Relaxed surfaces of CoSbSe (Pbca)

Miller indices refer to the conventional cell with roughly a = 6.0 Å, b = 6.1 Å, c = 12.0 Å. A slab's termination, or an adsorbate's site, needn't be the most stable one. Unless it was free, the lattice is the bulk crystal's, which may come from another functional.

A (100) slab (16 Co, 16 Sb and 16 Se atoms), relaxed in r2SCAN+rVV10:
48
Lattice="6.0818 0 0 0 11.9466 0 0 0 24.8491" pbc="T T F"
Se 1.907 0.68 7.145
Se 1.134 6.653 7.145
Sb 3.124 3.643 7.24
Sb 5.999 9.616 7.24
Co 3.957 1.462 8.043
Co 5.166 7.435 8.043
Co 1.01 4.557 8.149
Co 2.031 10.53 8.149
Sb 0.228 2.183 8.619
Sb 2.813 8.157 8.619
Se 4.855 5.188 8.671
Se 4.267 11.161 8.671
Sb 3.265 2.253 10.214
Se 1.872 5.235 10.155
Sb 5.858 8.226 10.214
Se 1.169 11.208 10.155
Co 4.029 4.551 10.901
Co 5.093 10.525 10.901
Co 0.983 1.478 10.959
Co 2.058 7.452 10.959
Se 4.905 0.806 11.736
Sb 0.234 3.806 11.662
Se 4.218 6.78 11.736
Sb 2.807 9.779 11.662
Se 1.864 0.806 13.113
Se 1.177 6.78 13.113
Sb 3.275 3.806 13.187
Sb 5.847 9.779 13.187
Co 4.024 1.478 13.89
Co 0.989 4.551 13.948
Co 5.099 7.452 13.89
Co 2.052 10.525 13.948
Sb 0.224 2.253 14.635
Sb 2.817 8.226 14.635
Se 4.913 5.235 14.694
Se 4.21 11.208 14.694
Sb 3.269 2.183 16.23
Se 1.814 5.188 16.178
Sb 5.854 8.157 16.23
Se 1.226 11.161 16.178
Co 4.051 4.557 16.7
Co 5.071 10.53 16.7
Co 0.916 1.462 16.806
Co 2.125 7.435 16.806
Sb 0.083 3.643 17.609
Sb 2.958 9.616 17.609
Se 4.948 0.68 17.704
Se 4.175 6.653 17.704

A (100) slab with CO added as an adsorbate (1 C, 16 Co, 1 O, 16 Sb and 16 Se atoms), relaxed in r2SCAN+rVV10 with the first 24 atoms held:
50
Lattice="6.0818 0 0 0 11.9466 0 0 0 24.8491" pbc="T T F"
Se 1.907 0.68 5.895
Se 1.134 6.653 5.895
Sb 3.124 3.643 5.99
Sb 5.999 9.616 5.99
Co 3.957 1.462 6.793
Co 5.166 7.435 6.793
Co 1.01 4.557 6.899
Co 2.031 10.53 6.899
Sb 0.228 2.183 7.369
Se 4.855 5.188 7.421
Sb 2.813 8.157 7.369
Se 4.267 11.161 7.421
Se 1.872 5.235 8.905
Se 1.169 11.208 8.905
Sb 3.265 2.253 8.964
Sb 5.858 8.226 8.964
Co 0.983 1.478 9.709
Co 4.029 4.551 9.651
Co 2.058 7.452 9.709
Co 5.093 10.525 9.651
Sb 0.234 3.806 10.412
Sb 2.807 9.779 10.412
Se 4.905 0.806 10.486
Se 4.218 6.78 10.486
Se 1.864 0.801 11.865
Sb 3.277 3.806 11.931
Se 1.184 6.782 11.871
Sb 5.853 9.777 11.932
Co 4.026 1.481 12.638
Co 5.093 7.456 12.635
Co 0.992 4.552 12.693
Co 2.065 10.517 12.696
Sb 0.226 2.253 13.38
Se 4.914 5.237 13.434
Sb 2.804 8.206 13.428
Se 4.212 11.209 13.432
Se 1.815 5.177 14.909
Se 1.246 11.162 14.923
Sb 3.275 2.191 14.977
Sb 5.803 8.169 14.963
Co 4.045 4.575 15.443
Co 5.076 10.538 15.428
Co 0.92 1.464 15.548
Co 2.037 7.44 15.718
Sb 0.095 3.649 16.34
Se 4.95 0.684 16.442
Se 4.188 6.671 16.442
Sb 2.967 9.721 16.429
C 1.393 7.21 17.325
O 1.006 7.052 18.394
